Relaxed surfaces of TiO2 (C2/m)

Miller indices refer to the conventional cell with roughly a = 15.0 Å, b = 3.8 Å, c = 10.9 Å, beta = 136.5°. A slab's termination, or an adsorbate's site, needn't be the most stable one. Unless it was free, the lattice is the bulk crystal's, which may come from another functional.

A (100) slab with H2O added as an adsorbate (2 H, 49 O and 24 Ti atoms), relaxed in r2SCAN+U with the first 20 atoms held:
75
Lattice="7.4807 0 0 0 10.8853 0 0 0 24.8264" pbc="T T F"
O 3.737 7.066 6.052
O 7.478 7.066 6.052
O 1.866 4.902 6.211
O 5.606 4.902 6.211
Ti 1.865 6.665 6.427
Ti 5.605 6.664 6.427
O 3.736 2.984 7.063
O 7.477 2.984 7.061
O 1.866 1.392 7.164
O 5.606 1.392 7.165
Ti 1.866 3.412 7.286
Ti 5.607 3.412 7.286
Ti 3.736 1.034 7.593
Ti 7.477 1.034 7.593
O 3.737 10.109 7.58
O 7.476 10.109 7.58
O 1.866 6.809 8.249
O 5.606 6.81 8.249
O 1.865 3.82 9.022
O 5.608 3.82 9.022
O 3.736 0.911 9.393
O 7.476 0.907 9.396
Ti 3.736 9.825 9.412
Ti 7.477 9.828 9.413
O 1.866 9.351 9.466
O 5.608 9.352 9.467
Ti 1.867 7.393 9.921
Ti 5.608 7.393 9.92
O 3.738 7.894 10.208
O 7.477 7.894 10.214
Ti 1.863 3.802 10.847
Ti 5.606 3.803 10.848
O 1.865 5.779 10.94
O 5.605 5.781 10.939
O 3.735 3.403 11.071
O 7.476 3.402 11.08
O 1.863 1.816 11.258
O 5.607 1.816 11.259
O 3.736 10.323 11.386
O 7.477 10.317 11.399
Ti 3.735 1.402 11.485
Ti 7.476 1.398 11.505
O 1.866 8.19 12.109
O 5.61 8.195 12.121
Ti 0.002 8.711 12.408
Ti 3.738 8.719 12.402
O 1.866 4.306 12.937
O 5.604 4.307 12.934
Ti 1.867 6.273 12.903
Ti 5.601 6.277 12.902
O 3.734 6.743 12.884
O 7.476 6.739 12.883
O 3.731 1.394 13.297
O 7.475 1.374 13.316
O 3.746 9.345 14.037
O 0.046 9.276 14.081
Ti 1.851 4.158 14.737
Ti 5.611 4.16 14.733
O 1.844 5.99 14.772
O 5.606 5.993 14.766
Ti 3.731 1.82 15.041
Ti 7.469 1.752 15.078
O 5.608 2.241 15.244
O 3.73 3.834 15.168
O 7.471 3.834 15.191
O 1.853 2.235 15.255
H 0.728 6.812 15.833
H 6.64 6.875 15.843
Ti 0.108 9.336 15.914
Ti 3.795 9.511 15.88
O 7.456 0.278 16.114
O 3.751 0.401 16.15
O 7.444 7.27 16.252
O 1.897 9.096 16.268
O 5.482 9.074 16.276

A (100) slab with H2O added as an adsorbate (2 H, 49 O and 24 Ti atoms), relaxed in r2SCAN+U with the first 20 atoms held:
75
Lattice="7.4807 0 0 0 10.8853 0 0 0 24.8264" pbc="T T F"
O 3.737 7.066 6.052
O 7.478 7.066 6.052
O 1.866 4.902 6.211
O 5.606 4.902 6.211
Ti 1.865 6.665 6.427
Ti 5.605 6.664 6.427
O 3.736 2.984 7.063
O 7.477 2.984 7.061
O 1.866 1.392 7.164
O 5.606 1.392 7.165
Ti 1.866 3.412 7.286
Ti 5.607 3.412 7.286
Ti 3.736 1.034 7.593
Ti 7.477 1.034 7.593
O 3.737 10.109 7.58
O 7.476 10.109 7.58
O 1.866 6.809 8.249
O 5.606 6.81 8.249
O 1.865 3.82 9.022
O 5.608 3.82 9.022
O 3.734 0.912 9.396
O 7.479 0.909 9.398
Ti 3.735 9.829 9.414
Ti 7.477 9.829 9.415
O 1.865 9.354 9.461
O 5.607 9.358 9.472
Ti 1.866 7.391 9.926
Ti 5.606 7.392 9.913
O 3.743 7.9 10.211
O 7.469 7.899 10.213
Ti 1.867 3.809 10.847
Ti 5.606 3.817 10.851
O 1.87 5.767 10.917
O 5.603 5.79 10.933
O 3.738 3.401 11.072
O 7.477 3.402 11.079
O 1.866 1.813 11.273
O 5.609 1.818 11.257
O 3.734 10.323 11.396
O 7.48 10.32 11.407
Ti 3.74 1.403 11.491
Ti 7.477 1.403 11.493
O 1.864 8.171 12.042
O 5.606 8.239 12.196
Ti 0.018 8.699 12.398
Ti 3.709 8.706 12.396
O 7.478 6.734 12.832
O 1.872 4.31 12.94
O 5.605 4.313 12.942
Ti 1.866 6.27 12.899
Ti 5.606 6.286 12.918
O 3.734 6.742 12.855
O 3.758 1.395 13.311
O 7.461 1.388 13.321
O 3.481 9.284 14.049
O 0.227 9.224 14.084
Ti 1.868 4.211 14.747
Ti 5.611 4.198 14.746
O 1.848 6.02 14.739
O 5.628 6.01 14.753
Ti 3.736 1.839 15.048
Ti 0.006 1.824 15.055
O 1.866 2.264 15.238
O 7.479 3.847 15.185
O 3.741 3.857 15.18
O 5.615 2.24 15.277
Ti 3.865 9.504 15.84
Ti 7.301 9.468 15.859
O 5.602 9.055 15.997
O 0.075 0.336 16.144
O 3.674 0.388 16.141
O 3.005 8.49 16.992
O 0.503 8.302 17.14
H 2.056 8.277 17.187
H 0.008 7.494 17.303

A (100) slab with NH3 added as an adsorbate (3 H, 1 N, 48 O and 24 Ti atoms), relaxed in r2SCAN+U with the first 20 atoms held:
76
Lattice="7.4807 0 0 0 10.8853 0 0 0 24.8264" pbc="T T F"
O 3.737 7.066 6.052
O 7.478 7.066 6.052
O 1.866 4.902 6.211
O 5.606 4.902 6.211
Ti 1.865 6.665 6.427
Ti 5.605 6.664 6.427
O 3.736 2.984 7.063
O 7.477 2.984 7.061
O 1.866 1.392 7.164
O 5.606 1.392 7.165
Ti 1.866 3.412 7.286
Ti 5.607 3.412 7.286
Ti 3.736 1.034 7.593
Ti 7.477 1.034 7.593
O 3.737 10.109 7.58
O 7.476 10.109 7.58
O 1.866 6.809 8.249
O 5.606 6.81 8.249
O 1.865 3.82 9.022
O 5.608 3.82 9.022
O 3.735 0.913 9.393
O 7.476 0.904 9.399
Ti 3.737 9.825 9.412
Ti 7.477 9.828 9.414
O 1.865 9.353 9.466
O 5.609 9.353 9.467
Ti 1.868 7.392 9.921
Ti 5.607 7.39 9.921
O 3.738 7.897 10.208
O 7.477 7.895 10.218
Ti 1.865 3.804 10.847
Ti 5.607 3.807 10.848
O 1.875 5.779 10.933
O 5.599 5.781 10.936
O 3.736 3.402 11.07
O 7.476 3.4 11.078
O 1.863 1.816 11.26
O 5.609 1.815 11.261
O 3.737 10.324 11.385
O 7.478 10.312 11.41
Ti 3.736 1.403 11.482
Ti 7.476 1.399 11.505
O 1.866 8.193 12.111
O 5.612 8.198 12.124
Ti 0.002 8.701 12.405
Ti 3.739 8.719 12.401
O 1.863 4.303 12.929
O 5.611 4.306 12.93
Ti 1.871 6.275 12.901
Ti 5.605 6.278 12.913
O -0.001 6.73 12.863
O 3.736 6.751 12.882
O 3.732 1.398 13.295
O 7.476 1.371 13.32
O 3.741 9.36 14.032
O 0.038 9.217 14.108
Ti 1.849 4.162 14.726
Ti 5.613 4.168 14.727
O 1.854 5.99 14.757
O 5.616 5.992 14.759
Ti 3.73 1.832 15.037
Ti 7.468 1.759 15.078
O 1.851 2.24 15.249
O 5.61 2.246 15.243
O 3.729 3.841 15.172
O 7.472 3.84 15.205
Ti 0.1 9.354 15.92
Ti 3.782 9.536 15.871
O 7.454 0.289 16.131
H 0.717 6.778 16.147
O 3.747 0.425 16.158
O 1.909 9.129 16.284
O 5.468 9.099 16.294
H 6.574 6.87 16.395
N 7.466 7.282 16.654
H 0.144 7.181 17.649

A (100) slab with NH3 added as an adsorbate (3 H, 1 N, 48 O and 24 Ti atoms), relaxed in r2SCAN+U with the first 20 atoms held:
76
Lattice="7.4807 0 0 0 10.8853 0 0 0 24.8264" pbc="T T F"
O 3.737 7.066 6.052
O 7.478 7.066 6.052
O 1.866 4.902 6.211
O 5.606 4.902 6.211
Ti 1.865 6.665 6.427
Ti 5.605 6.664 6.427
O 3.736 2.984 7.063
O 7.477 2.984 7.061
O 1.866 1.392 7.164
O 5.606 1.392 7.165
Ti 1.866 3.412 7.286
Ti 5.607 3.412 7.286
Ti 3.736 1.034 7.593
Ti 7.477 1.034 7.593
O 3.737 10.109 7.58
O 7.476 10.109 7.58
O 1.866 6.809 8.249
O 5.606 6.81 8.249
O 1.865 3.82 9.022
O 5.608 3.82 9.022
O 3.735 0.912 9.393
O 7.476 0.905 9.399
Ti 3.737 9.825 9.412
Ti 7.477 9.828 9.415
O 1.865 9.353 9.466
O 5.609 9.354 9.467
Ti 1.868 7.392 9.921
Ti 5.608 7.392 9.921
O 3.738 7.897 10.208
O 7.478 7.895 10.218
Ti 1.863 3.805 10.847
Ti 5.606 3.805 10.847
O 1.871 5.78 10.936
O 5.6 5.781 10.935
O 3.735 3.402 11.069
O 7.476 3.401 11.079
O 1.862 1.816 11.259
O 5.609 1.815 11.261
O 3.736 10.325 11.385
O 7.477 10.313 11.411
Ti 3.735 1.403 11.484
Ti 7.476 1.398 11.506
O 1.865 8.195 12.113
O 5.612 8.198 12.12
Ti 0.001 8.701 12.408
Ti 3.739 8.721 12.401
O 1.861 4.306 12.932
O 5.608 4.306 12.929
Ti 1.869 6.275 12.908
Ti 5.601 6.277 12.906
O 7.476 6.731 12.863
O 3.734 6.751 12.88
O 3.731 1.399 13.296
O 7.475 1.372 13.322
O 3.751 9.362 14.031
O 0.036 9.224 14.109
Ti 1.848 4.166 14.73
Ti 5.612 4.167 14.727
O 1.852 5.99 14.763
O 5.602 5.991 14.757
Ti 3.73 1.836 15.038
Ti 7.467 1.761 15.08
O 5.609 2.246 15.243
O 3.73 3.842 15.172
O 7.47 3.838 15.204
O 1.85 2.242 15.253
Ti 0.117 9.361 15.924
Ti 3.788 9.545 15.873
O 7.455 0.293 16.14
O 3.744 0.434 16.164
H 0.731 6.778 16.258
H 6.564 6.899 16.254
O 1.91 9.124 16.286
O 5.456 9.106 16.309
N 7.419 7.295 16.641
H 7.407 7.194 17.648

A (100) slab (48 O and 24 Ti atoms), relaxed in r2SCAN+U with the first 20 atoms held:
72
Lattice="7.4807 0 0 0 10.8853 0 0 0 24.8264" pbc="T T F"
O 3.737 7.066 6.052
O 7.478 7.066 6.052
O 1.866 4.902 6.211
O 5.606 4.902 6.211
Ti 1.865 6.665 6.427
Ti 5.605 6.664 6.427
O 3.736 2.984 7.063
O 7.477 2.984 7.061
O 1.866 1.392 7.164
O 5.606 1.392 7.165
Ti 1.866 3.412 7.286
Ti 5.607 3.412 7.286
Ti 3.736 1.034 7.593
Ti 7.477 1.034 7.593
O 3.737 10.109 7.58
O 7.476 10.109 7.58
O 1.866 6.809 8.249
O 5.606 6.81 8.249
O 1.865 3.82 9.022
O 5.608 3.82 9.022
O 3.736 0.909 9.397
O 7.477 0.909 9.397
Ti 3.736 9.824 9.414
Ti 7.477 9.824 9.414
O 1.866 9.354 9.466
O 5.606 9.354 9.466
Ti 1.866 7.391 9.922
Ti 5.606 7.391 9.922
O 3.736 7.897 10.212
O 7.477 7.897 10.212
Ti 1.865 3.812 10.848
Ti 5.606 3.812 10.848
O 1.866 5.778 10.929
O 5.607 5.778 10.929
O 3.736 3.399 11.068
O 7.477 3.399 11.069
O 1.866 1.813 11.257
O 5.607 1.813 11.258
O 3.736 10.319 11.398
O 7.477 10.319 11.398
Ti 3.737 1.401 11.479
Ti 7.477 1.401 11.479
O 1.866 8.2 12.115
O 5.606 8.2 12.115
Ti 3.736 8.707 12.405
Ti 7.476 8.706 12.405
O 1.866 4.303 12.931
O 5.606 4.303 12.931
Ti 1.866 6.273 12.913
Ti 5.606 6.273 12.913
O 3.736 6.743 12.861
O 7.476 6.743 12.861
O 3.736 1.392 13.305
O 7.478 1.393 13.305
O 3.735 9.287 14.078
O 7.477 9.286 14.078
Ti 1.866 4.178 14.734
Ti 5.606 4.178 14.734
O 1.866 5.989 14.748
O 5.607 5.989 14.748
Ti 3.736 1.801 15.041
Ti 7.476 1.801 15.042
O 3.736 3.821 15.163
O 7.476 3.82 15.164
O 1.866 2.229 15.266
O 5.606 2.228 15.265
Ti 0.016 9.433 15.9
Ti 3.756 9.434 15.9
O 3.734 0.311 16.116
O 7.477 0.31 16.116
O 1.833 9.03 16.28
O 5.573 9.031 16.279
